Relaxed structures from a DFT study of P substituting for Ru at the Σ3 (112)[1-10] symmetric tilt grain boundary in CsCl-type RuAl

They can include metastable forms and reference structures, such as a clean host or a free molecule. Learned potentials proposed many of the starting structures, and made any amorphous part.

A periodic cell (Al88PRu87), relaxed in r2SCAN with the first 24 atoms held:
176
Lattice="8.4373 5.1668 0 -8.4373 5.1668 0 0 0 27.0687" pbc="T T T"
Al 1.055 0.953 0
Ru -3.164 3.517 0
Ru 1.055 3.517 0
Ru 5.273 3.517 0
Al -3.164 6.119 0
Al 1.055 6.119 0
Al 5.273 6.119 0
Ru 1.055 8.684 0
Ru -5.273 5.135 1.256
Ru -1.054 5.135 1.256
Ru 3.164 5.135 1.256
Ru 7.382 5.135 1.256
Al -1.054 2.572 1.362
Al 3.164 2.572 1.362
Al -1.055 7.739 1.362
Al 3.164 7.739 1.362
Al -1.054 2.572 25.707
Al 3.164 2.572 25.707
Al -1.055 7.739 25.707
Al 3.164 7.739 25.707
Ru -5.273 5.135 25.813
Ru -1.054 5.135 25.813
Ru 3.164 5.135 25.813
Ru 7.382 5.135 25.813
Ru 1.053 1.686 2.456
Al -3.165 4.277 2.52
Al 1.053 4.275 2.517
Al 5.273 4.275 2.519
Ru -3.165 6.854 2.458
Ru 1.052 6.853 2.455
Ru 5.271 6.853 2.454
Al 1.053 9.441 2.516
Al -1.059 0.884 3.741
Ru -5.275 3.465 3.734
Ru -1.056 3.463 3.737
Ru 3.164 3.462 3.735
Al -5.275 6.052 3.746
Al -1.057 6.051 3.746
Al 3.163 6.051 3.742
Ru -1.056 8.628 3.736
Al -3.167 2.585 4.913
Al 1.057 2.587 4.918
Ru -7.386 5.178 4.928
Ru -3.165 5.182 4.939
Ru 1.055 5.177 4.929
Ru 5.272 5.175 4.934
Al -3.165 7.758 4.931
Al 1.053 7.752 4.918
Ru -1.053 1.759 6.159
Al -5.28 4.345 6.168
Al -1.049 4.347 6.17
Al 3.169 4.34 6.166
Ru -5.272 6.923 6.17
Ru -1.056 6.924 6.169
Ru 3.162 6.925 6.16
Al -1.062 9.507 6.167
Ru -3.164 3.47 7.35
Al 1.058 0.872 7.362
Ru 1.06 3.457 7.36
Ru 5.274 3.459 7.386
Al 1.051 6.039 7.362
Al 5.274 6.049 7.364
Al -3.162 6.053 7.39
Ru 1.049 8.624 7.359
Al -1.07 2.633 8.588
Al 3.171 2.626 8.61
Ru -5.266 5.201 8.617
Ru -1.062 5.2 8.621
Ru 3.171 5.208 8.591
Ru 7.376 5.209 8.592
Al -1.06 7.792 8.61
Al 3.181 7.8 8.588
Ru 1.03 1.781 9.774
Al -3.164 4.327 9.774
Al 1.073 4.361 9.77
Al 5.274 4.361 9.801
Ru 1.081 6.949 9.774
Ru 5.274 6.951 9.806
Al 1.038 9.528 9.769
Ru -3.164 6.919 9.883
Al -1.044 0.931 11.004
Al -5.347 6.13 10.958
Al -0.978 6.13 10.959
Al 3.156 6.098 11.001
Ru -5.298 3.529 11.075
Ru -1.028 3.529 11.074
Ru 3.157 3.52 11.066
Ru -1.046 8.686 11.067
Al 1.068 2.62 12.176
Al -3.163 2.688 12.175
Al 1.043 7.788 12.176
Al -3.164 8.064 12.195
Ru -7.347 5.227 12.258
Ru 1.022 5.228 12.257
Ru 5.273 5.336 12.278
P -3.161 5.661 12.561
Ru -1.054 1.682 13.515
Al 3.145 4.252 13.524
Ru -5.181 6.804 13.466
Ru -1.147 6.804 13.467
Ru 3.162 6.849 13.513
Al -1.036 9.419 13.523
Al -5.335 4.198 13.587
Al -0.991 4.197 13.584
Ru -3.164 5.116 14.764
Ru 5.273 5.138 14.804
Ru -7.392 5.17 14.806
Ru 1.063 5.168 14.807
Al -3.163 2.531 14.9
Al 1.063 2.553 14.9
Al -3.163 7.707 14.93
Al 1.049 7.72 14.9
Al -1.059 0.864 16.039
Ru -5.283 3.441 16.007
Ru -1.044 3.44 16.006
Ru 3.168 3.451 15.978
Al -5.268 6.022 16.021
Al -1.059 6.022 16.021
Al 3.169 6.032 16.038
Ru -1.057 8.618 15.977
Ru 1.063 1.676 17.272
Al -3.163 4.249 17.271
Al 5.275 4.249 17.285
Al 1.058 4.256 17.279
Ru -3.164 6.833 17.27
Ru 1.046 6.842 17.272
Ru 5.273 6.84 17.278
Al 1.053 9.422 17.279
Al 3.168 2.566 18.449
Al -1.059 7.733 18.448
Al -1.053 2.565 18.457
Ru -5.275 5.144 18.464
Ru -1.054 5.144 18.463
Ru 3.163 5.143 18.461
Ru 7.384 5.143 18.462
Al 3.16 7.732 18.457
Al 1.053 0.819 19.704
Ru -3.166 3.403 19.699
Ru 1.055 3.403 19.701
Ru 5.272 3.402 19.701
Al -3.165 5.985 19.704
Al 1.056 5.985 19.704
Al 5.273 5.983 19.707
Ru 1.051 8.57 19.701
Ru -1.056 1.714 20.898
Al -5.276 4.3 20.896
Al -1.056 4.299 20.896
Al 3.164 4.301 20.895
Ru -5.275 6.882 20.898
Ru -1.055 6.882 20.898
Ru 3.163 6.881 20.899
Al -1.058 9.468 20.896
Al -3.165 2.551 22.146
Al 1.053 2.55 22.148
Ru -7.385 5.142 22.137
Ru -3.166 5.142 22.137
Ru 1.053 5.141 22.137
Ru 5.271 5.141 22.139
Al -3.166 7.718 22.147
Al 1.054 7.718 22.148
Al -1.058 0.861 23.323
Ru -5.274 3.44 23.33
Ru -1.056 3.439 23.33
Ru 3.162 3.439 23.33
Al -5.277 6.029 23.322
Al -1.057 6.028 23.322
Al 3.161 6.029 23.323
Ru -1.057 8.606 23.329
Ru 1.053 1.669 24.613
Al -3.165 4.258 24.552
Al 1.054 4.258 24.552
Al 5.272 4.258 24.553
Ru -3.166 6.836 24.613
Ru 1.052 6.836 24.613
Ru 5.272 6.837 24.613
Al 1.053 9.424 24.552

A periodic cell (Al88PRu87), relaxed in r2SCAN with the first 24 atoms held:
176
Lattice="8.4373 5.1668 0 -8.4373 5.1668 0 0 0 27.0687" pbc="T T T"
Al 1.055 0.953 0
Ru -3.164 3.517 0
Ru 1.055 3.517 0
Ru 5.273 3.517 0
Al -3.164 6.119 0
Al 1.055 6.119 0
Al 5.273 6.119 0
Ru 1.055 8.684 0
Ru -5.273 5.135 1.256
Ru -1.054 5.135 1.256
Ru 3.164 5.135 1.256
Ru 7.382 5.135 1.256
Al -1.054 2.572 1.362
Al 3.164 2.572 1.362
Al -1.055 7.739 1.362
Al 3.164 7.739 1.362
Al -1.054 2.572 25.707
Al 3.164 2.572 25.707
Al -1.055 7.739 25.707
Al 3.164 7.739 25.707
Ru -5.273 5.135 25.813
Ru -1.054 5.135 25.813
Ru 3.164 5.135 25.813
Ru 7.382 5.135 25.813
Ru 1.052 1.678 2.453
Al -3.167 4.266 2.512
Al 1.054 4.267 2.513
Al 5.271 4.266 2.516
Ru -3.166 6.845 2.454
Ru 1.054 6.846 2.454
Ru 5.271 6.843 2.454
Al 1.054 9.433 2.515
Al -1.056 0.873 3.744
Ru -1.057 3.448 3.724
Ru -5.274 3.451 3.736
Ru 3.161 3.45 3.735
Al -5.278 6.04 3.739
Al -1.056 6.039 3.739
Al 3.163 6.039 3.74
Ru -1.056 8.618 3.736
Al -3.16 2.568 4.917
Al 1.048 2.568 4.916
Ru -7.383 5.159 4.928
Ru -3.169 5.161 4.92
Ru 1.058 5.16 4.922
Ru 5.273 5.159 4.927
Al -3.168 7.737 4.918
Al 1.055 7.735 4.919
Al -1.055 4.303 6.123
Ru -1.055 1.723 6.17
Al -5.273 4.32 6.167
Al 3.164 4.321 6.165
Ru -5.281 6.902 6.159
Ru -1.056 6.898 6.157
Ru 3.171 6.903 6.16
Al -1.055 9.483 6.17
Al -3.176 6.018 7.347
Al 1.067 6.019 7.348
Al 1.05 0.843 7.369
Ru -3.158 3.429 7.359
Ru 1.051 3.429 7.36
Ru 5.272 3.432 7.363
Al 5.279 6.01 7.368
Ru 1.058 8.6 7.362
Ru -1.055 5.143 8.516
Al -1.053 2.566 8.61
Al 3.154 2.598 8.601
Ru 7.383 5.142 8.62
Ru -5.27 5.175 8.597
Ru 3.163 5.174 8.596
Al -1.052 7.75 8.595
Al 3.177 7.766 8.6
Ru 1.056 1.711 9.801
Al -3.138 4.306 9.777
Al 1.032 4.306 9.777
Al 5.274 4.296 9.797
Ru -3.168 6.897 9.784
Ru 1.063 6.897 9.783
Ru 5.276 6.879 9.8
Al 1.059 9.462 9.795
Al -1.051 5.988 10.815
Al -1.052 0.855 11.024
Ru -5.21 3.527 11.048
Ru 3.104 3.526 11.048
Al -5.266 6.083 11.025
Al 3.164 6.083 11.024
Ru -1.053 3.466 11.072
Ru -1.052 8.547 11.153
Al -3.295 7.812 12.115
Al 1.191 7.811 12.113
Al -3.159 2.594 12.181
Al 1.053 2.593 12.182
Ru -7.366 5.185 12.273
Ru 5.261 5.186 12.273
Ru -3.064 5.263 12.273
Ru 0.962 5.261 12.27
P -1.044 6.643 13.246
Ru -1.054 1.633 13.533
Al -1.052 4.093 13.545
Al -5.22 4.278 13.525
Al 3.114 4.278 13.525
Ru -5.261 6.866 13.541
Ru 3.153 6.867 13.541
Al -1.054 9.438 13.552
Ru -7.38 5.185 14.806
Ru -3.126 5.233 14.811
Ru 1.017 5.236 14.809
Ru 5.271 5.183 14.807
Al -3.156 2.59 14.895
Al 1.049 2.592 14.895
Al -3.252 7.81 14.958
Al 1.144 7.811 14.957
Ru -5.223 3.535 16.01
Ru -1.054 3.506 15.996
Ru 3.115 3.535 16.011
Ru -1.054 8.651 16.008
Al -1.054 0.911 16.052
Al -5.272 6.099 16.056
Al -1.054 6.059 16.125
Al 3.166 6.098 16.055
Ru 1.054 1.731 17.278
Al -3.144 4.319 17.296
Al 1.037 4.32 17.294
Al 5.255 4.315 17.291
Ru -3.156 6.91 17.278
Ru 1.048 6.911 17.277
Ru 5.274 6.897 17.278
Al 1.077 9.482 17.291
Al -1.055 2.596 18.464
Al 3.16 2.617 18.461
Ru -5.265 5.195 18.478
Ru -1.054 5.177 18.509
Ru 3.158 5.194 18.478
Ru 7.383 5.172 18.462
Al -1.054 7.766 18.484
Al 3.167 7.784 18.461
Al 1.051 0.857 19.707
Ru -3.162 3.443 19.71
Ru 1.051 3.443 19.708
Ru 5.267 3.444 19.711
Al -3.166 6.029 19.719
Al 1.058 6.031 19.718
Al 5.278 6.023 19.707
Ru 1.058 8.611 19.712
Ru -1.054 1.738 20.901
Al -5.274 4.332 20.906
Al -1.057 4.322 20.923
Al 3.161 4.333 20.907
Ru -5.277 6.914 20.907
Ru -1.055 6.909 20.914
Ru 3.168 6.914 20.906
Al -1.056 9.495 20.901
Ru -7.385 5.166 22.143
Ru -3.167 5.167 22.148
Ru 1.054 5.167 22.146
Ru 5.272 5.165 22.142
Al -3.162 2.575 22.152
Al 1.052 2.576 22.151
Al -3.167 7.743 22.153
Al 1.057 7.742 22.153
Al -1.058 0.879 23.326
Ru -5.273 3.457 23.336
Ru -1.056 3.454 23.339
Ru 3.162 3.457 23.335
Al -5.278 6.046 23.327
Al -1.057 6.045 23.33
Al 3.162 6.046 23.326
Ru -1.055 8.623 23.334
Ru 1.052 1.681 24.617
Al -3.165 4.269 24.557
Al 1.054 4.269 24.555
Al 5.273 4.27 24.554
Ru -3.166 6.848 24.616
Ru 1.053 6.848 24.617
Ru 5.271 6.848 24.616
Al 1.054 9.436 24.555

A periodic cell (Al88PRu87), relaxed in r2SCAN with the first 24 atoms held:
176
Lattice="8.4373 5.1668 0 -8.4373 5.1668 0 0 0 27.0687" pbc="T T T"
Al 1.055 0.953 0
Ru -3.164 3.517 0
Ru 1.055 3.517 0
Ru 5.273 3.517 0
Al -3.164 6.119 0
Al 1.055 6.119 0
Al 5.273 6.119 0
Ru 1.055 8.684 0
Ru -5.273 5.135 1.256
Ru -1.054 5.135 1.256
Ru 3.164 5.135 1.256
Ru 7.382 5.135 1.256
Al -1.054 2.572 1.362
Al 3.164 2.572 1.362
Al -1.055 7.739 1.362
Al 3.164 7.739 1.362
Al -1.054 2.572 25.707
Al 3.164 2.572 25.707
Al -1.055 7.739 25.707
Al 3.164 7.739 25.707
Ru -5.273 5.135 25.813
Ru -1.054 5.135 25.813
Ru 3.164 5.135 25.813
Ru 7.382 5.135 25.813
Ru 1.051 1.667 2.455
Al -3.163 4.254 2.511
Al 1.051 4.254 2.51
Al 5.27 4.256 2.514
Ru -3.168 6.836 2.453
Ru 1.054 6.837 2.453
Ru 5.274 6.834 2.454
Al 1.056 9.423 2.514
Ru -5.273 3.439 3.737
Ru -1.055 3.43 3.739
Ru 3.16 3.439 3.738
Al -5.277 6.027 3.739
Al -1.058 6.02 3.728
Al 3.164 6.029 3.738
Ru -1.056 8.603 3.734
Al -1.057 0.861 3.752
Al -3.16 2.547 4.918
Al 1.048 2.546 4.919
Ru -7.381 5.139 4.925
Ru -3.166 5.138 4.918
Ru 1.055 5.138 4.915
Ru 5.27 5.14 4.925
Al -3.168 7.72 4.919
Al 1.057 7.72 4.919
Ru -1.055 6.878 6.137
Ru -1.056 1.706 6.177
Al -5.275 4.299 6.174
Al -1.054 4.298 6.167
Al 3.165 4.3 6.174
Ru -5.274 6.881 6.155
Ru 3.164 6.88 6.155
Al -1.054 9.456 6.159
Al -3.151 5.987 7.325
Al 1.042 5.986 7.323
Al 1.077 0.818 7.353
Ru -3.156 3.407 7.353
Ru 1.049 3.406 7.353
Ru 5.278 3.403 7.382
Al 5.252 5.985 7.353
Ru 1.051 8.57 7.384
Al -1.053 2.601 8.615
Al 3.138 2.583 8.591
Ru -5.243 5.159 8.602
Ru -1.055 5.183 8.614
Ru 3.134 5.159 8.602
Ru 7.383 5.158 8.588
Al -1.054 7.727 8.553
Al 3.194 7.751 8.59
Al 5.213 4.252 9.742
Al 1.117 9.419 9.743
Ru 1.038 1.642 9.794
Al -3.153 4.222 9.776
Al 1.044 4.222 9.777
Ru -3.198 6.823 9.769
Ru 1.093 6.821 9.765
Ru 5.292 6.809 9.793
Al -1.054 1.004 11.001
Al -1.051 6.022 11.006
Ru -5.269 3.421 11.061
Ru 3.161 3.421 11.062
Ru -1.055 3.494 11.093
Al -5.324 5.985 11.055
Al 3.217 5.985 11.055
P -1.056 8.783 11.629
Al -3.156 2.504 12.178
Al 1.046 2.504 12.177
Ru -7.561 5.007 12.214
Ru 5.452 5.007 12.215
Ru -3.151 5.143 12.235
Ru 1.044 5.143 12.238
Al -3.313 7.607 12.195
Al 1.202 7.607 12.19
Ru -1.056 7.034 13.423
Ru -1.056 1.741 13.548
Al -5.3 4.224 13.507
Al 3.19 4.223 13.51
Al -1.054 4.33 13.562
Ru -5.346 6.8 13.557
Ru 3.232 6.8 13.557
Al -1.054 9.611 13.903
Ru -3.182 5.287 14.777
Ru 1.07 5.288 14.778
Al -3.149 2.687 14.897
Al 1.04 2.688 14.897
Ru -7.336 5.285 14.86
Ru 5.226 5.283 14.86
Al -3.18 7.854 14.909
Al 1.069 7.857 14.906
Ru -5.256 3.544 15.996
Ru -1.055 3.547 15.998
Ru 3.146 3.545 15.997
Al -1.056 6.103 16.014
Al -1.054 0.954 16.08
Al -5.254 6.131 16.102
Al 3.145 6.131 16.102
Ru -1.056 8.658 16.098
Ru 1.049 1.777 17.288
Al -3.161 4.356 17.273
Al 1.052 4.356 17.274
Al 5.258 4.355 17.288
Ru -3.152 6.936 17.286
Ru 1.04 6.937 17.284
Ru 5.277 6.943 17.288
Al 1.071 9.522 17.287
Al -1.056 2.647 18.469
Al 3.165 2.64 18.461
Ru -5.267 5.214 18.488
Ru -1.055 5.219 18.467
Ru 3.158 5.214 18.488
Ru 7.382 5.216 18.482
Al -1.056 7.797 18.516
Al 3.159 7.807 18.46
Al 1.054 0.886 19.713
Ru -3.169 3.471 19.705
Ru 1.055 3.471 19.705
Ru 5.265 3.472 19.713
Al -3.16 6.053 19.716
Al 1.05 6.053 19.716
Al 5.272 6.053 19.714
Ru 1.059 8.638 19.713
Ru -1.055 1.766 20.907
Al -1.057 4.35 20.902
Al -5.274 4.351 20.914
Al 3.159 4.351 20.914
Ru -5.274 6.933 20.905
Ru -1.055 6.928 20.923
Ru 3.162 6.934 20.906
Al -1.058 9.515 20.91
Ru -7.386 5.184 22.144
Ru -3.165 5.183 22.145
Ru 1.05 5.183 22.146
Ru 5.27 5.184 22.145
Al -3.165 2.593 22.151
Al 1.054 2.593 22.151
Al -3.166 7.759 22.154
Al 1.055 7.76 22.155
Al -1.058 0.89 23.327
Ru -5.274 3.467 23.338
Ru -1.055 3.467 23.335
Ru 3.163 3.467 23.338
Al -5.276 6.057 23.327
Al -1.058 6.054 23.336
Al 3.161 6.057 23.328
Ru -1.056 8.635 23.339
Ru 1.053 1.687 24.616
Al -3.164 4.277 24.555
Al 1.054 4.276 24.556
Al 5.272 4.277 24.555
Ru -3.167 6.855 24.618
Ru 1.054 6.855 24.617
Ru 5.272 6.855 24.616
Al 1.054 9.444 24.555

A periodic cell (Al88PRu87), relaxed in r2SCAN with the first 24 atoms held:
176
Lattice="8.4373 5.1668 0 -8.4373 5.1668 0 0 0 27.0687" pbc="T T T"
Al 1.055 0.953 0
Ru -3.164 3.517 0
Ru 1.055 3.517 0
Ru 5.273 3.517 0
Al -3.164 6.119 0
Al 1.055 6.119 0
Al 5.273 6.119 0
Ru 1.055 8.684 0
Ru -5.273 5.135 1.256
Ru -1.054 5.135 1.256
Ru 3.164 5.135 1.256
Ru 7.382 5.135 1.256
Al -1.054 2.572 1.362
Al 3.164 2.572 1.362
Al -1.055 7.739 1.362
Al 3.164 7.739 1.362
Al -1.054 2.572 25.707
Al 3.164 2.572 25.707
Al -1.055 7.739 25.707
Al 3.164 7.739 25.707
Ru -5.273 5.135 25.813
Ru -1.054 5.135 25.813
Ru 3.164 5.135 25.813
Ru 7.382 5.135 25.813
Ru 1.053 1.674 2.458
Al -3.165 4.264 2.519
Al 1.054 4.262 2.516
Al 5.273 4.262 2.52
Ru -3.165 6.842 2.457
Ru 1.052 6.841 2.459
Ru 5.271 6.84 2.452
Al 1.052 9.43 2.515
Al -1.06 0.867 3.745
Ru -5.278 3.448 3.736
Ru -1.054 3.447 3.738
Ru 3.162 3.446 3.741
Al -5.275 6.037 3.75
Al -1.057 6.036 3.749
Al 3.164 6.034 3.746
Ru -1.054 8.612 3.742
Al -3.166 2.55 4.893
Al 1.055 2.564 4.928
Ru 5.273 5.144 4.937
Ru -7.387 5.154 4.929
Ru -3.165 5.154 4.935
Ru 1.058 5.153 4.93
Al -3.165 7.727 4.926
Al 1.055 7.731 4.929
Ru -1.055 1.726 6.167
Al -5.286 4.315 6.169
Al -1.042 4.317 6.171
Al 3.168 4.309 6.181
Ru -5.273 6.895 6.176
Ru -1.054 6.896 6.174
Ru 3.166 6.891 6.168
Al -1.057 9.476 6.182
Ru -3.164 3.4 7.306
Al 1.05 0.836 7.361
Ru 1.059 3.423 7.379
Ru 5.275 3.393 7.388
Al -3.161 5.997 7.38
Al 1.061 6.004 7.362
Al 5.275 5.978 7.367
Ru 1.054 8.589 7.38
Al -1.076 2.597 8.603
Al 3.173 2.585 8.636
Ru -5.278 5.171 8.615
Ru -1.047 5.17 8.617
Ru 3.163 5.157 8.617
Ru 7.386 5.158 8.619
Al -1.059 7.751 8.635
Al 3.188 7.763 8.605
Al -3.163 4.222 9.623
Ru 1.004 1.744 9.783
Al 5.275 4.242 9.784
Al 1.049 4.305 9.821
Ru 1.109 6.91 9.784
Ru 5.275 6.852 9.798
Al 1.065 9.472 9.82
Ru -3.163 6.789 9.911
Al -1.058 0.89 11.036
Al -5.382 6.106 10.985
Al -0.942 6.107 10.985
Al 3.171 6.056 11.035
Ru -5.148 3.544 11.131
Ru -1.178 3.546 11.129
Ru 3.168 3.466 11.108
Ru -1.055 8.632 11.108
Al 0.992 2.642 12.15
P -3.165 4.938 12.091
Al -3.162 2.364 12.207
Al -3.164 7.671 12.243
Al 1.119 7.809 12.15
Ru 5.274 5.079 12.269
Ru -7.373 5.237 12.294
Ru 1.047 5.238 12.293
Ru -5.374 6.873 13.541
Ru -0.954 6.872 13.541
Ru -1.06 1.67 13.55
Al -5.337 4.233 13.584
Al -0.989 4.23 13.582
Al 3.143 4.251 13.561
Ru 3.169 6.838 13.55
Al -1.035 9.416 13.561
Ru -3.162 5.296 14.523
Ru -7.395 5.221 14.843
Ru 1.064 5.22 14.844
Ru 5.272 5.244 14.793
Al 1.057 2.622 14.894
Al -3.163 2.668 14.895
Al -3.164 7.828 14.905
Al 1.054 7.788 14.894
Ru -5.28 3.508 15.99
Ru -1.047 3.507 15.99
Ru 3.161 3.506 16.011
Al -5.247 6.079 16.033
Al -1.08 6.079 16.034
Ru -1.051 8.673 16.01
Al -1.064 0.923 16.065
Al 3.172 6.09 16.065
Al -3.163 4.35 17.193
Ru 1.062 1.738 17.272
Al 1.053 4.313 17.3
Al 5.274 4.327 17.271
Ru -3.164 6.904 17.251
Ru 1.047 6.904 17.272
Ru 5.273 6.924 17.271
Al 1.059 9.48 17.299
Al -1.05 2.616 18.455
Al 3.167 2.612 18.462
Ru -5.264 5.191 18.459
Ru -1.064 5.191 18.458
Ru 3.166 5.193 18.471
Ru 7.381 5.192 18.471
Al -1.059 7.779 18.461
Al 3.157 7.783 18.455
Al 1.058 0.86 19.702
Ru 1.053 3.444 19.71
Ru -3.165 3.459 19.677
Ru 5.272 3.452 19.696
Al -3.164 6.038 19.697
Al 1.051 6.027 19.701
Al 5.273 6.035 19.704
Ru 1.053 8.611 19.709
Ru -1.055 1.75 20.898
Al -5.273 4.334 20.896
Al -1.06 4.334 20.896
Al 3.165 4.333 20.901
Ru -5.274 6.915 20.901
Ru -1.055 6.915 20.902
Ru 3.163 6.917 20.898
Al -1.058 9.5 20.901
Al -3.165 2.584 22.135
Ru -7.385 5.169 22.137
Ru -3.166 5.172 22.134
Ru 1.052 5.168 22.136
Ru 5.271 5.172 22.137
Al -3.166 7.749 22.143
Al 1.054 2.577 22.151
Al 1.054 7.744 22.151
Al -1.058 0.88 23.323
Ru -5.273 3.459 23.331
Ru -1.057 3.458 23.33
Ru 3.163 3.458 23.332
Al -5.276 6.047 23.323
Al -1.058 6.046 23.323
Al 3.161 6.047 23.323
Ru -1.056 8.624 23.332
Al -3.164 4.272 24.55
Ru 1.052 1.681 24.614
Al 1.054 4.271 24.551
Al 5.272 4.272 24.551
Ru -3.166 6.849 24.612
Ru 1.053 6.848 24.614
Ru 5.271 6.85 24.611
Al 1.053 9.437 24.551

A periodic cell (Al88PRu87), relaxed in r2SCAN with the first 24 atoms held:
176
Lattice="8.4373 5.1668 0 -8.4373 5.1668 0 0 0 27.0687" pbc="T T T"
Al 1.055 0.953 0
Ru -3.164 3.517 0
Ru 1.055 3.517 0
Ru 5.273 3.517 0
Al -3.164 6.119 0
Al 1.055 6.119 0
Al 5.273 6.119 0
Ru 1.055 8.684 0
Ru -5.273 5.135 1.256
Ru -1.054 5.135 1.256
Ru 3.164 5.135 1.256
Ru 7.382 5.135 1.256
Al -1.054 2.572 1.362
Al 3.164 2.572 1.362
Al -1.055 7.739 1.362
Al 3.164 7.739 1.362
Al -1.054 2.572 25.707
Al 3.164 2.572 25.707
Al -1.055 7.739 25.707
Al 3.164 7.739 25.707
Ru -5.273 5.135 25.813
Ru -1.054 5.135 25.813
Ru 3.164 5.135 25.813
Ru 7.382 5.135 25.813
Ru 1.053 1.682 2.456
Al -3.165 4.273 2.52
Al 1.054 4.27 2.517
Al 5.273 4.271 2.521
Ru -3.165 6.85 2.458
Ru 1.052 6.848 2.458
Ru 5.27 6.849 2.453
Al 1.052 9.437 2.515
Al -1.06 0.878 3.74
Ru -5.277 3.46 3.735
Ru -1.055 3.458 3.737
Ru 3.164 3.458 3.738
Al -5.275 6.048 3.748
Al -1.058 6.047 3.749
Al 3.164 6.046 3.748
Ru -1.054 8.622 3.74
Al -3.166 2.574 4.907
Al 1.056 2.58 4.921
Ru -7.388 5.169 4.927
Ru -3.166 5.173 4.939
Ru 1.055 5.17 4.931
Ru 5.274 5.165 4.937
Al -3.162 7.747 4.931
Al 1.054 7.745 4.927
Ru -1.053 1.745 6.156
Al -5.288 4.337 6.166
Al -1.051 4.335 6.173
Al 3.169 4.334 6.174
Ru -5.272 6.918 6.171
Ru -1.054 6.912 6.176
Ru 3.166 6.918 6.171
Al -1.061 9.494 6.176
Ru -3.175 3.447 7.333
Al 1.056 0.858 7.356
Ru 1.06 3.448 7.364
Ru 5.272 3.432 7.391
Al -3.158 6.034 7.39
Al 1.061 6.028 7.367
Al 5.281 6.024 7.367
Ru 1.049 8.612 7.377
Al -1.088 2.623 8.573
Al 3.168 2.618 8.616
Ru -5.268 5.196 8.611
Ru -1.05 5.189 8.623
Ru 3.179 5.199 8.607
Ru 7.384 5.185 8.606
Al -1.07 7.773 8.63
Al 3.181 7.796 8.615
Al -3.143 4.28 9.716
Ru 0.99 1.78 9.758
Al 5.286 4.303 9.797
Al 1.077 4.355 9.789
Ru 1.09 6.944 9.788
Ru 5.279 6.914 9.807
Al 1.059 9.508 9.804
Ru -3.18 6.85 9.914
Al -5.45 6.172 10.921
Al -1.064 0.902 11.022
Al -0.986 6.106 10.992
Al 3.163 6.11 11.018
Ru -1.044 3.51 11.069
Ru 3.173 3.519 11.078
Ru -5.191 3.602 11.15
Ru -1.047 8.654 11.092
Al -3.136 2.554 12.189
Al 1.052 2.638 12.168
Al 1.097 7.815 12.159
Al -3.143 7.861 12.218
Ru -7.395 5.244 12.275
Ru 1.032 5.247 12.28
Ru 5.264 5.218 12.276
P -3.575 5.262 12.276
Ru -1.06 1.689 13.53
Al 3.15 4.221 13.537
Ru -5.234 6.795 13.459
Ru 3.173 6.818 13.537
Ru -0.982 6.864 13.528
Al -1.047 9.425 13.541
Al -5.417 4.171 13.645
Al -1.012 4.23 13.551
Ru -3.156 5.185 14.616
Ru -7.417 5.19 14.842
Ru 1.064 5.171 14.818
Ru 5.268 5.183 14.8
Al -3.167 2.593 14.904
Al 1.068 2.571 14.888
Al -3.143 7.743 14.905
Al 1.038 7.734 14.894
Ru -5.285 3.453 16.014
Ru -1.039 3.471 15.986
Ru 3.174 3.459 15.981
Al -5.251 6.032 16.007
Al -1.068 6.043 16.023
Ru -1.056 8.646 16.002
Al -1.073 0.895 16.055
Al 3.166 6.043 16.052
Al -3.158 4.294 17.212
Ru 1.067 1.695 17.265
Al 1.06 4.272 17.287
Al 5.276 4.277 17.279
Ru -3.166 6.857 17.253
Ru 1.045 6.862 17.271
Ru 5.269 6.876 17.278
Al 1.055 9.441 17.294
Al -1.047 2.584 18.447
Al 3.168 2.579 18.451
Ru -5.265 5.159 18.455
Ru -1.058 5.16 18.457
Ru 3.165 5.157 18.464
Ru 7.381 5.162 18.468
Al -1.062 7.748 18.454
Al 3.156 7.747 18.464
Al 1.058 0.833 19.699
Ru -3.162 3.426 19.681
Ru 1.055 3.416 19.703
Ru 5.272 3.42 19.697
Al -3.164 6.006 19.697
Al 1.054 5.999 19.701
Al 5.272 6.003 19.707
Ru 1.051 8.583 19.706
Ru -1.055 1.728 20.895
Al -5.272 4.311 20.893
Al -1.058 4.312 20.894
Al 3.164 4.311 20.897
Ru -5.274 6.893 20.897
Ru -1.055 6.893 20.899
Ru 3.163 6.893 20.9
Al -1.059 9.479 20.898
Al -3.165 2.565 22.137
Al 1.054 2.559 22.148
Ru -7.384 5.151 22.135
Ru -3.166 5.153 22.133
Ru 1.052 5.15 22.136
Ru 5.271 5.153 22.138
Al -3.165 7.729 22.144
Al 1.054 7.726 22.149
Al -1.057 0.868 23.321
Ru -5.273 3.446 23.329
Ru -1.056 3.445 23.328
Ru 3.163 3.445 23.33
Al -5.276 6.035 23.321
Al -1.057 6.034 23.322
Al 3.161 6.035 23.324
Ru -1.056 8.612 23.33
Al -3.164 4.263 24.549
Ru 1.053 1.673 24.613
Al 1.054 4.262 24.551
Al 5.272 4.263 24.552
Ru -3.166 6.841 24.612
Ru 1.052 6.84 24.613
Ru 5.272 6.842 24.611
Al 1.053 9.429 24.55
